Relaxed surfaces of ScCo2Si2 (I4/mmm)

Miller indices refer to the conventional cell with roughly a = 3.8 Å, c = 9.5 Å. A slab's termination, or an adsorbate's site, needn't be the most stable one. Unless it was free, the lattice is the bulk crystal's, which may come from another functional.

A (001) slab (6 Co, 3 Sc and 6 Si atoms), relaxed in r2SCAN with the first 5 atoms held:
15
Lattice="3.7469 0 0 0 3.7469 0 0 0 28.0195" pbc="T T F"
Sc 1.873 1.873 12.22
Si 0 0 13.41
Co 1.873 0 14.605
Co 0 1.873 14.605
Si 1.873 1.873 15.8
Sc 0 0 7.855
Si 1.873 1.873 8.531
Co 1.873 0 9.819
Co 0 1.873 9.819
Si 0 0 11.056
Sc 0 0 16.967
Si 1.873 1.873 18.182
Co 1.873 0 19.334
Co 0 1.873 19.334
Si 0 0 20.466

A (001) slab (12 Co, 6 Sc and 12 Si atoms), relaxed in r2SCAN:
30
Lattice="3.7469 0 0 0 7.4937 0 0 0 29.2098" pbc="T T F"
Sc 0 7.493 7.92
Si 1.873 1.931 8.58
Si 1.873 5.566 8.592
Co 1.873 0.004 9.846
Co 0 1.877 9.825
Co 0 5.619 9.834
Co 1.873 3.745 9.863
Si 0 0.006 11.029
Si 0 3.745 11.027
Sc 1.873 5.638 12.25
Sc 1.873 1.859 12.262
Si 0 0.001 13.405
Si 0 3.747 13.405
Co 0 1.873 14.609
Co 1.873 3.747 14.601
Co 0 5.622 14.6
Co 1.873 7.492 14.61
Si 1.873 1.873 15.805
Si 1.873 5.62 15.805
Sc 0 3.762 16.948
Sc 0 7.476 16.96
Si 1.873 1.875 18.183
Si 1.873 5.615 18.181
Co 0 1.875 19.347
Co 1.873 0.001 19.376
Co 1.873 3.743 19.385
Co 0 5.616 19.364
Si 0 0.054 20.618
Si 0 3.69 20.63
Sc 1.873 5.621 21.29

A (103) slab (12 Co, 6 Sc and 12 Si atoms), relaxed in r2SCAN:
30
Lattice="3.7469 0 0 -1.8734 7.3716 0 0 0 28.2347" pbc="T T F"
Co 1.873 1.554 7.643
Si 0 6.699 7.706
Si 0 2.412 8.272
Sc 1.873 4.653 8.264
Co 0 0.122 8.64
Co 0 6.064 9.884
Si 0 3.85 10.196
Sc 1.873 1.67 10.431
Si 1.873 6.847 10.765
Co 1.873 4.637 11.095
Co 0 3.209 12.315
Si 0 1.008 12.592
Sc 0 6.171 12.889
Si 1.873 3.974 13.218
Co 1.873 1.775 13.519
Co 0 0.343 14.716
Si 1.873 5.515 15.017
Sc 0 3.319 15.346
Si 1.873 1.11 15.643
Co 0 6.281 15.919
Co 1.873 4.852 17.14
Si 1.873 2.642 17.47
Sc 0 0.447 17.803
Si 0 5.64 18.039
Co 0 3.425 18.351
Co 1.873 1.996 19.595
Sc 1.873 4.836 19.971
Si 0 7.078 19.962
Si 0 2.79 20.528
Co 0 0.564 20.592

A (105) slab (28 Co, 14 Sc and 28 Si atoms), relaxed in r2SCAN:
70
Lattice="3.7469 0 0 0 21.0234 0 0 0 26.8016" pbc="T T F"
Si 1.873 2.229 7.591
Sc 0 0.233 7.821
Si 0 12.774 7.778
Co 0 14.944 8.036
Co 1.873 4.397 8.099
Co 0 2.772 8.705
Co 1.873 13.322 8.779
Si 0 5.096 8.883
Si 1.873 15.613 8.865
Si 0 9.349 9.293
Si 1.873 19.822 9.257
Sc 1.873 7.234 9.4
Sc 0 17.737 9.383
Co 1.873 1.062 9.579
Co 0 11.565 9.591
Co 1.873 9.888 10.391
Co 0 20.423 10.416
Si 0 1.631 10.618
Si 1.873 12.102 10.623
Sc 1.873 3.844 10.783
Sc 0 14.383 10.794
Si 0 6.024 11.096
Si 1.873 16.549 11.08
Co 0 8.246 11.287
Co 1.873 18.78 11.268
Co 0 17.092 12.135
Co 1.873 6.581 12.154
Si 1.873 8.805 12.326
Si 0 19.307 12.355
Sc 1.873 0.483 12.526
Sc 0 11.011 12.586
Si 0 2.716 12.729
Si 1.873 13.213 12.733
Co 0 4.918 13.007
Co 1.873 15.426 12.994
Co 1.873 3.245 13.795
Co 0 13.76 13.807
Si 1.873 5.447 14.073
Si 0 15.973 14.068
Sc 1.873 18.175 14.216
Sc 0 7.68 14.275
Si 1.873 9.88 14.447
Si 0 20.381 14.475
Co 0 1.582 14.648
Co 1.873 12.094 14.666
Co 0 10.406 15.534
Co 1.873 20.94 15.515
Si 1.873 2.138 15.705
Si 0 12.637 15.722
Sc 0 4.319 16.019
Sc 1.873 14.803 16.008
Si 1.873 6.532 16.183
Si 0 17.084 16.179
Co 1.873 8.763 16.386
Co 0 19.299 16.41
Co 0 7.101 17.222
Co 1.873 17.621 17.21
Sc 0 0.929 17.402
Sc 1.873 11.449 17.419
Si 0 9.365 17.545
Si 1.873 19.837 17.509
Si 1.873 3.067 17.919
Si 0 13.574 17.937
Co 0 15.864 18.023
Co 1.873 5.391 18.096
Co 0 3.766 18.703
Co 1.873 14.242 18.765
Sc 1.873 7.93 18.98
Si 1.873 16.412 19.023
Si 0 5.934 19.21

A (104) slab (22 Co, 11 Sc and 22 Si atoms), relaxed in r2SCAN with the first 20 atoms held:
55
Lattice="3.7469 0 0 0 17.7661 0 0 0 25.9694" pbc="T T F"
Co 0 7.984 11.476
Si 0 10.206 11.478
Sc 1.873 12.425 11.476
Si 0 14.645 11.474
Co 0 16.867 11.476
Sc 0 1.962 12.482
Si 1.873 4.181 12.48
Co 1.873 6.403 12.482
Co 1.873 15.286 12.482
Si 1.873 17.508 12.484
Co 0 4.823 13.488
Si 0 7.045 13.49
Sc 1.873 9.264 13.488
Si 0 11.484 13.486
Co 0 13.706 13.488
Si 1.873 1.021 14.492
Co 1.873 3.242 14.494
Co 1.873 12.126 14.494
Si 1.873 14.347 14.496
Sc 0 16.567 14.494
Si 0 3.213 7.394
Co 0 5.419 7.669
Sc 1.873 1.253 7.809
Si 1.873 6.198 8.373
Si 1.873 10.499 8.435
Co 1.873 3.864 8.453
Co 1.873 12.707 8.644
Sc 0 8.385 8.693
Si 0 13.454 9.396
Si 0 17.721 9.374
Co 0 2.243 9.483
Co 0 11.149 9.464
Sc 1.873 15.651 9.673
Sc 0 5.131 10.409
Co 1.873 0.665 10.461
Si 1.873 2.909 10.468
Si 1.873 7.331 10.48
Co 1.873 9.567 10.487
Co 0 1.652 15.477
Si 0 3.884 15.49
Si 0 8.336 15.507
Co 0 10.566 15.518
Sc 1.873 6.068 15.557
Sc 0 13.317 16.285
Co 1.873 0.071 16.506
Co 1.873 8.962 16.481
Si 1.873 11.195 16.555
Si 1.873 15.529 16.578
Sc 1.873 2.823 17.281
Co 0 16.287 17.326
Si 0 0.73 17.549
Co 0 7.29 17.458
Si 0 4.998 17.61
Co 1.873 5.749 18.356
Si 1.873 7.932 18.403
